Relaxed structures from a DFT study of interstitial H near the interface of pseudomorphic Al0.5Ga0.5N on GaN(0001)

They can include metastable forms and reference structures, such as a clean host or a free molecule. Learned potentials proposed many of the starting structures, and made any amorphous part.

A periodic cell (Al80Ga240HN320, charge -1), relaxed in HSE06:
641
Lattice="12.7344 11.0283 0 -12.7344 11.0283 0 0 0 25.6158" pbc="T T T"
N 0.001 1.839 0.724
N -4.779 4.594 0.68
N -1.591 4.596 0.722
N 1.589 4.594 0.678
N 4.778 4.596 0.724
N -6.371 7.351 0.681
N -3.183 7.354 0.724
N -0.003 7.352 0.678
N 3.185 7.354 0.724
N 6.366 7.351 0.681
N -11.141 10.109 0.725
N -7.962 10.108 0.681
N -4.775 10.111 0.726
N -1.595 10.11 0.68
N 1.593 10.112 0.724
N 4.773 10.109 0.681
N 7.961 10.11 0.725
N 11.14 10.107 0.681
N -9.553 12.864 0.68
N -6.366 12.867 0.726
N -3.187 12.866 0.682
N 0.001 12.869 0.726
N 3.181 12.866 0.681
N 6.368 12.868 0.725
N 9.548 12.865 0.679
N -4.777 15.622 0.681
N -1.59 15.625 0.727
N 1.589 15.622 0.682
N 4.776 15.625 0.726
N -3.182 18.381 0.726
N -0.003 18.379 0.681
N 3.184 18.381 0.726
Ga -3.189 3.673 1.33
Ga 0.004 3.679 1.343
Ga 3.178 3.673 1.33
Ga -4.781 6.431 1.332
Ga -1.588 6.436 1.343
Ga 1.586 6.431 1.329
Ga 4.78 6.436 1.345
Ga -9.547 9.193 1.347
Ga -6.373 9.188 1.334
Ga -3.18 9.194 1.345
Ga -0.006 9.188 1.33
Ga 3.188 9.194 1.345
Ga 6.362 9.188 1.333
Ga 9.555 9.193 1.347
Ga -7.964 11.944 1.333
Ga -1.598 11.945 1.333
Ga 4.77 11.945 1.334
Ga 11.137 11.944 1.331
Ga -11.138 11.95 1.345
Ga -4.771 11.951 1.348
Ga 1.596 11.951 1.347
Ga 7.963 11.95 1.346
Ga -6.363 14.707 1.347
Ga -3.189 14.702 1.335
Ga 0.004 14.707 1.349
Ga 3.178 14.702 1.335
Ga 6.371 14.707 1.347
Ga -4.781 17.459 1.334
Ga -1.587 17.464 1.348
Ga 1.586 17.459 1.335
Ga 4.779 17.464 1.348
Ga -0.006 20.215 1.333
N -3.187 3.675 3.29
N 0.001 3.677 3.298
N 3.181 3.675 3.29
N -4.779 6.433 3.292
N -1.592 6.435 3.298
N 1.59 6.433 3.289
N 4.777 6.435 3.3
N -9.55 9.191 3.302
N -6.371 9.19 3.294
N -3.183 9.193 3.3
N -0.003 9.19 3.29
N 3.185 9.193 3.3
N 6.365 9.19 3.293
N 9.551 9.191 3.302
N -11.141 11.947 3.3
N -7.961 11.946 3.293
N -4.774 11.949 3.303
N -1.595 11.947 3.294
N 1.593 11.95 3.301
N 4.772 11.947 3.294
N 7.959 11.948 3.301
N 11.139 11.945 3.292
N -6.365 14.705 3.301
N -3.186 14.703 3.295
N 0.001 14.706 3.304
N 3.18 14.703 3.295
N 6.367 14.705 3.301
N -4.777 17.46 3.294
N -1.591 17.462 3.303
N 1.589 17.46 3.295
N 4.776 17.462 3.303
N -0.003 20.216 3.294
Ga -0.002 1.837 3.927
Ga -4.776 4.596 3.931
Ga -1.594 4.595 3.926
Ga 1.592 4.596 3.929
Ga 4.774 4.594 3.928
Ga -6.368 7.353 3.933
Ga -3.186 7.352 3.928
Ga 0 7.353 3.929
Ga 3.182 7.352 3.927
Ga 6.368 7.353 3.933
Ga -11.144 10.108 3.93
Ga -7.959 10.11 3.935
Ga -4.778 10.109 3.93
Ga -1.592 10.11 3.932
Ga 1.59 10.109 3.928
Ga 4.776 10.11 3.933
Ga 7.957 10.109 3.931
Ga 11.143 10.109 3.933
Ga -9.55 12.867 3.931
Ga -6.369 12.866 3.932
Ga -3.184 12.867 3.936
Ga -0.002 12.865 3.932
Ga 3.183 12.867 3.935
Ga 6.365 12.866 3.931
Ga 9.55 12.867 3.931
Ga -4.776 15.624 3.935
Ga -1.594 15.622 3.933
Ga 1.592 15.624 3.936
Ga 4.773 15.623 3.932
Ga -3.185 18.38 3.931
Ga 0 18.381 3.935
Ga 3.182 18.38 3.932
N -0.002 1.836 5.884
N -4.778 4.595 5.886
N -1.594 4.595 5.881
N 1.592 4.595 5.883
N 4.775 4.594 5.884
N -6.37 7.353 5.889
N -3.187 7.353 5.884
N -0.001 7.353 5.883
N 3.184 7.353 5.884
N 6.369 7.353 5.888
N -11.144 10.107 5.888
N -7.961 10.11 5.891
N -4.779 10.11 5.888
N -1.593 10.111 5.887
N 1.59 10.11 5.884
N 4.776 10.111 5.888
N 7.958 10.109 5.888
N 11.142 10.108 5.889
N -9.551 12.866 5.886
N -6.369 12.866 5.89
N -3.185 12.866 5.892
N -0.002 12.866 5.891
N 3.182 12.866 5.892
N 6.366 12.867 5.889
N 9.549 12.866 5.886
N -4.776 15.623 5.892
N -1.593 15.622 5.891
N 1.591 15.623 5.893
N 4.773 15.623 5.89
N -3.184 18.379 5.89
N -0.001 18.379 5.892
N 3.181 18.38 5.89
Ga -3.185 3.676 6.521
Ga -0.002 3.676 6.518
Ga 3.183 3.676 6.521
Ga -4.778 6.433 6.522
Ga -1.594 6.433 6.518
Ga 1.591 6.434 6.518
Ga 4.776 6.432 6.521
Ga -9.552 9.19 6.526
Ga -6.369 9.191 6.526
Ga -3.185 9.192 6.522
Ga -0.001 9.191 6.522
Ga 3.182 9.192 6.521
Ga 6.367 9.191 6.525
Ga 9.549 9.19 6.525
Ga -11.143 11.947 6.522
Ga -7.961 11.948 6.527
Ga -4.778 11.947 6.527
Ga -1.593 11.946 6.528
Ga 1.59 11.945 6.527
Ga 4.775 11.948 6.526
Ga 7.958 11.948 6.526
Ga 11.14 11.947 6.521
Ga -6.37 14.704 6.527
Ga -3.185 14.704 6.528
Ga -0.002 14.703 6.528
Ga 3.183 14.704 6.528
Ga 6.367 14.704 6.526
Ga -4.776 17.461 6.526
Ga -1.593 17.46 6.527
Ga 1.591 17.461 6.527
Ga 4.774 17.461 6.526
Ga -0.001 20.219 6.525
N -3.187 3.675 8.473
N -0.002 3.673 8.471
N 3.184 3.676 8.473
N -4.782 6.432 8.474
N -1.597 6.434 8.471
N 1.594 6.436 8.469
N 4.78 6.43 8.475
N -9.552 9.189 8.484
N -6.37 9.191 8.481
N -3.186 9.195 8.477
N -0.001 9.192 8.473
N 3.183 9.197 8.475
N 6.367 9.191 8.48
N 9.549 9.188 8.483
N -11.14 11.945 8.477
N -7.962 11.949 8.483
N -4.779 11.949 8.485
N -1.593 11.945 8.484
N 1.59 11.945 8.486
N 4.775 11.949 8.481
N 7.958 11.947 8.484
N 11.137 11.944 8.474
N -6.371 14.705 8.485
N -3.186 14.703 8.484
N -0.002 14.702 8.486
N 3.182 14.703 8.484
N 6.366 14.705 8.484
N -4.775 17.46 8.481
N -1.593 17.459 8.485
N 1.59 17.46 8.483
N 4.772 17.46 8.484
N -0.001 20.217 8.481
Ga -0.003 1.832 9.107
Ga -4.772 4.596 9.12
Ga -1.596 4.594 9.11
Ga 1.591 4.596 9.108
Ga 4.768 4.594 9.124
Ga -6.368 7.353 9.117
Ga -3.191 7.354 9.108
Ga 0 7.353 9.108
Ga 3.188 7.356 9.104
Ga 6.368 7.352 9.116
Ga -11.145 10.109 9.119
Ga -7.961 10.112 9.119
Ga -4.778 10.109 9.12
Ga -1.589 10.105 9.123
Ga 1.587 10.104 9.124
Ga 4.776 10.111 9.116
Ga 7.957 10.11 9.12
Ga 11.142 10.11 9.116
Ga -9.554 12.872 9.122
Ga -6.372 12.867 9.123
Ga -3.184 12.864 9.12
Ga -0.003 12.862 9.123
Ga 3.183 12.864 9.12
Ga 6.366 12.867 9.121
Ga 9.552 12.87 9.119
Ga -4.778 15.622 9.12
Ga -1.595 15.621 9.122
Ga 1.591 15.622 9.119
Ga 4.774 15.621 9.121
Ga -3.186 18.379 9.12
Ga 0 18.38 9.118
Ga 3.181 18.379 9.12
N 3.202 7.364 11.048
N -0.005 1.819 11.054
N -4.771 4.597 11.074
N -1.597 4.593 11.057
N 1.589 4.599 11.051
N 4.763 4.594 11.082
N 0.001 7.35 11.051
N -6.372 7.355 11.072
N -3.204 7.36 11.054
N 6.375 7.355 11.07
N -11.146 10.104 11.077
N -7.962 10.114 11.075
N -4.783 10.111 11.078
N -1.587 10.103 11.077
N 1.584 10.1 11.082
N 4.781 10.115 11.07
N 7.958 10.11 11.079
N 11.143 10.106 11.071
N -9.555 12.876 11.077
N -6.375 12.867 11.08
N -3.182 12.864 11.076
N -0.004 12.861 11.081
N 3.183 12.864 11.075
N 6.366 12.867 11.079
N 9.554 12.872 11.073
N -4.777 15.622 11.075
N -1.596 15.619 11.081
N 1.592 15.622 11.075
N 4.772 15.62 11.08
N -3.185 18.376 11.079
N 0.001 18.379 11.073
N 3.178 18.377 11.079
Ga -3.174 3.683 11.739
Ga -0.001 3.664 11.681
Ga 3.157 3.689 11.747
Ga -4.78 6.434 11.717
Ga -1.604 6.441 11.681
Ga 1.607 6.444 11.687
Ga 4.778 6.437 11.706
Ga -9.551 9.191 11.708
Ga -6.374 9.191 11.718
Ga -3.185 9.191 11.707
Ga -0.003 9.163 11.747
Ga 3.188 9.192 11.706
Ga 6.366 9.19 11.718
Ga 9.552 9.19 11.707
Ga -11.145 11.949 11.707
Ga -4.78 11.95 11.709
Ga -1.595 11.936 11.722
Ga 1.591 11.938 11.712
Ga 4.775 11.947 11.719
Ga 11.14 11.945 11.717
Ga -7.971 11.953 11.722
Ga 7.965 11.953 11.709
Ga -6.377 14.708 11.712
Ga -3.19 14.699 11.719
Ga 0 14.7 11.709
Ga 3.18 14.699 11.719
Ga 6.374 14.708 11.71
Ga -4.778 17.459 11.718
Ga -1.591 17.46 11.708
Ga 1.588 17.458 11.718
Ga 4.775 17.461 11.707
Ga -0.004 20.216 11.718
N 0.021 3.611 13.598
N -1.639 6.487 13.599
N 1.657 6.473 13.606
N -3.199 3.669 13.697
N 3.109 3.684 13.706
N -4.827 6.419 13.683
N 4.831 6.455 13.658
N -0.032 9.124 13.707
N -9.521 9.203 13.662
N -6.406 9.177 13.686
N -3.168 9.222 13.661
N 3.229 9.23 13.658
N 6.343 9.176 13.686
N 9.58 9.201 13.661
N -11.109 11.948 13.66
N -8 11.939 13.688
N -1.622 11.919 13.689
N 4.75 11.937 13.686
N 11.103 11.912 13.683
N -4.753 11.971 13.663
N 1.62 11.955 13.665
N 7.993 11.968 13.663
N -6.348 14.727 13.665
N -3.217 14.683 13.686
N 0.029 14.717 13.663
N 3.152 14.684 13.686
N 6.401 14.725 13.663
N -4.799 17.442 13.686
N 1.559 17.44 13.686
N -1.56 17.475 13.662
N 4.798 17.477 13.662
N -0.032 20.195 13.685
Ga -0.001 1.821 14.267
Al -4.761 4.596 14.267
Ga 4.745 4.6 14.28
Ga -1.499 4.65 14.303
Al 1.457 4.682 14.311
Al 0.007 7.194 14.311
Al -6.377 7.353 14.266
Ga -3.201 7.363 14.267
Ga 3.213 7.371 14.263
Al 6.375 7.352 14.267
Ga -11.14 10.107 14.28
Al -7.967 10.115 14.266
Ga -4.779 10.117 14.28
Al -1.583 10.083 14.269
Ga 1.58 10.082 14.28
Al 4.78 10.117 14.267
Ga 7.965 10.115 14.279
Al 11.138 10.103 14.267
Al -9.57 12.89 14.269
Ga -6.374 12.874 14.281
Al -3.185 12.859 14.267
Ga 0.002 12.858 14.28
Al 3.18 12.859 14.266
Ga 6.375 12.873 14.28
Al 9.557 12.881 14.267
Al -4.784 15.62 14.266
Ga -1.592 15.62 14.28
Al 1.589 15.619 14.267
Ga 4.78 15.623 14.279
Ga -3.18 18.378 14.281
Al -0.002 18.377 14.267
Ga 3.183 18.38 14.28
H 0.036 5.536 14.908
N 0.028 1.854 16.237
N -4.818 4.577 16.167
N 1.599 4.554 16.227
N 4.814 4.613 16.243
N -6.403 7.334 16.165
N 6.338 7.335 16.165
N -3.157 7.37 16.237
N -0.033 7.381 16.227
N 3.216 7.372 16.235
N -11.115 10.123 16.241
N -7.993 10.088 16.164
N -4.75 10.127 16.241
N -1.629 10.099 16.169
N 1.626 10.135 16.243
N 4.746 10.093 16.166
N 7.988 10.124 16.24
N 11.11 10.088 16.165
N -9.579 12.84 16.169
N -3.218 12.85 16.165
N 9.513 12.84 16.167
N -6.339 12.883 16.241
N 0.028 12.884 16.241
N 3.152 12.851 16.164
N 6.395 12.884 16.241
N -4.805 15.605 16.164
N -1.563 15.64 16.239
N 1.558 15.605 16.164
N 4.8 15.641 16.24
N -3.154 18.396 16.241
N -0.033 18.36 16.164
N 3.21 18.396 16.24
N -1.597 4.593 16.285
Ga -3.205 3.665 16.814
Al 0.005 3.687 16.81
Ga 3.191 3.663 16.82
Ga -4.782 6.427 16.803
Al -1.581 6.434 16.81
Ga 1.577 6.425 16.814
Al 4.778 6.436 16.799
Al -9.547 9.193 16.802
Ga -6.377 9.184 16.805
Al -3.177 9.192 16.801
Ga -0.008 9.204 16.82
Al 3.187 9.192 16.8
Ga 6.358 9.185 16.805
Al 9.556 9.193 16.802
Ga -7.969 11.94 16.805
Ga -1.604 11.943 16.805
Ga 4.766 11.943 16.806
Al 7.964 11.949 16.802
Ga 11.134 11.946 16.803
Al -11.139 11.954 16.801
Al -4.772 11.951 16.802
Al 1.599 11.952 16.801
Al -6.361 14.709 16.801
Ga -3.194 14.699 16.805
Al 0.004 14.706 16.802
Ga 3.174 14.7 16.805
Al 6.37 14.709 16.802
Ga -4.785 17.456 16.806
Al -1.587 17.464 16.802
Ga 1.582 17.455 16.806
Al 4.78 17.465 16.802
Ga -0.01 20.213 16.806
N 0.033 3.692 18.711
N -1.562 6.455 18.711
N 4.811 6.453 18.699
N -9.517 9.209 18.699
N -3.15 9.212 18.7
N 3.218 9.212 18.699
N 9.584 9.209 18.699
N -11.108 11.966 18.7
N -4.741 11.968 18.699
N 1.627 11.972 18.699
N 7.99 11.964 18.7
N -6.329 14.724 18.699
N 0.034 14.726 18.698
N 6.397 14.724 18.7
N -1.558 17.481 18.698
N 4.808 17.481 18.699
N -3.227 3.652 18.782
N 3.165 3.651 18.787
N -4.81 6.415 18.768
N 1.564 6.418 18.782
N -6.4 9.171 18.768
N -0.031 9.188 18.787
N 6.336 9.172 18.768
N -7.989 11.926 18.769
N -1.625 11.934 18.769
N 4.743 11.93 18.768
N 11.109 11.927 18.768
N -3.214 14.688 18.768
N 3.15 14.688 18.768
N -4.806 17.443 18.768
N 1.559 17.443 18.768
N -0.032 20.199 18.768
Ga 0.007 1.842 19.335
Al -4.785 4.592 19.337
Ga -1.589 4.598 19.331
Al 1.591 4.59 19.331
Ga 4.787 4.6 19.338
Al -6.373 7.349 19.333
Al 6.361 7.349 19.333
Ga -3.177 7.358 19.336
Al -0.005 7.355 19.331
Ga 3.192 7.358 19.335
Ga -11.135 10.115 19.334
Al -7.964 10.105 19.334
Ga -4.767 10.114 19.334
Al -1.599 10.111 19.339
Ga 1.602 10.118 19.338
Al 4.769 10.106 19.333
Ga 7.966 10.113 19.334
Al 11.136 10.107 19.333
Al -9.554 12.86 19.339
Ga -6.359 12.871 19.334
Al -3.19 12.865 19.334
Ga 0.008 12.872 19.334
Al 3.178 12.865 19.334
Ga 6.375 12.871 19.334
Al 9.543 12.861 19.337
Al -4.78 15.62 19.334
Ga -1.584 15.628 19.335
Al 1.585 15.62 19.334
Ga 4.782 15.629 19.335
Ga -3.176 18.385 19.334
Al -0.006 18.377 19.334
Ga 3.191 18.385 19.335
N -4.814 4.576 21.232
N 1.558 4.574 21.23
N -6.404 7.332 21.228
N -0.036 7.335 21.23
N 6.333 7.333 21.229
N -7.995 10.088 21.229
N -1.631 10.093 21.233
N 4.741 10.091 21.229
N 11.107 10.087 21.228
N -9.585 12.842 21.233
N -3.22 12.848 21.229
N 3.148 12.848 21.229
N 9.515 12.843 21.232
N -4.809 15.604 21.229
N 1.556 15.604 21.229
N -0.035 18.36 21.228
N 0.03 1.853 21.301
N -1.564 4.612 21.3
N 4.809 4.614 21.303
N -3.157 7.372 21.301
N 3.217 7.372 21.301
N -11.113 10.125 21.298
N -4.747 10.128 21.298
N 1.625 10.13 21.303
N 7.989 10.126 21.298
N -6.337 12.884 21.299
N 0.03 12.885 21.299
N 6.397 12.884 21.299
N -1.561 15.641 21.298
N 4.804 15.642 21.299
N -3.153 18.398 21.298
N 3.213 18.398 21.298
Ga -3.195 3.67 21.861
Al 0.004 3.679 21.862
Ga 3.174 3.67 21.861
Ga -4.787 6.428 21.864
Al -1.587 6.437 21.862
Ga 1.582 6.428 21.859
Al 4.781 6.437 21.866
Al -9.546 9.193 21.865
Ga -6.378 9.184 21.863
Al -3.18 9.194 21.866
Ga -0.01 9.186 21.861
Al 3.189 9.194 21.866
Ga 6.357 9.185 21.863
Al 9.556 9.193 21.865
Al -11.138 11.949 21.866
Ga -7.968 11.941 21.864
Ga -1.603 11.944 21.865
Ga 4.765 11.942 21.863
Al 7.963 11.95 21.866
Ga 11.132 11.941 21.864
Al -4.771 11.951 21.865
Al 1.597 11.952 21.867
Al -6.361 14.708 21.866
Ga -3.194 14.699 21.864
Al 0.005 14.708 21.866
Ga 3.173 14.699 21.864
Al 6.371 14.708 21.866
Ga -4.786 17.456 21.864
Al -1.587 17.464 21.866
Ga 1.581 17.456 21.864
Al 4.78 17.465 21.866
Ga -0.011 20.212 21.863
N -3.219 3.656 23.823
N 0.035 3.696 23.76
N 3.151 3.656 23.823
N -4.811 6.414 23.824
N 1.558 6.414 23.822
N -1.558 6.454 23.76
N 4.812 6.454 23.763
N -9.516 9.21 23.762
N -6.402 9.171 23.824
N -3.15 9.212 23.763
N -0.034 9.173 23.823
N 3.219 9.212 23.763
N 6.333 9.171 23.824
N 9.586 9.21 23.762
N -7.992 11.927 23.825
N -1.626 11.93 23.825
N 4.741 11.929 23.824
N 11.108 11.927 23.824
N -11.108 11.966 23.763
N -4.74 11.968 23.762
N 1.626 11.97 23.763
N 7.993 11.967 23.762
N -6.331 14.725 23.763
N -3.217 14.686 23.824
N 0.035 14.726 23.762
N 3.149 14.686 23.824
N 6.4 14.725 23.762
N -4.809 17.442 23.824
N 1.557 17.442 23.824
N -1.557 17.482 23.762
N 4.809 17.482 23.762
N -0.034 20.198 23.824
Ga 0.005 1.841 24.387
Al -4.78 4.593 24.396
Ga -1.587 4.598 24.384
Al 1.588 4.593 24.393
Ga 4.781 4.598 24.387
Al -6.372 7.351 24.398
Ga -3.179 7.356 24.387
Al -0.004 7.351 24.394
Ga 3.188 7.356 24.386
Al 6.364 7.351 24.398
Ga -11.138 10.112 24.389
Al -7.963 10.107 24.398
Ga -4.771 10.113 24.389
Al -1.596 10.108 24.396
Ga 1.597 10.113 24.387
Al 4.772 10.108 24.398
Ga 7.964 10.112 24.388
Al 11.139 10.107 24.397
Al -9.554 12.864 24.396
Ga -6.362 12.869 24.389
Al -3.188 12.865 24.398
Ga 0.005 12.871 24.389
Al 3.18 12.865 24.398
Ga 6.372 12.87 24.389
Al 9.546 12.864 24.396
Al -4.779 15.622 24.398
Ga -1.587 15.627 24.39
Al 1.588 15.622 24.398
Ga 4.78 15.627 24.389
Ga -3.178 18.384 24.389
Al -0.004 18.378 24.398
Ga 3.188 18.384 24.389
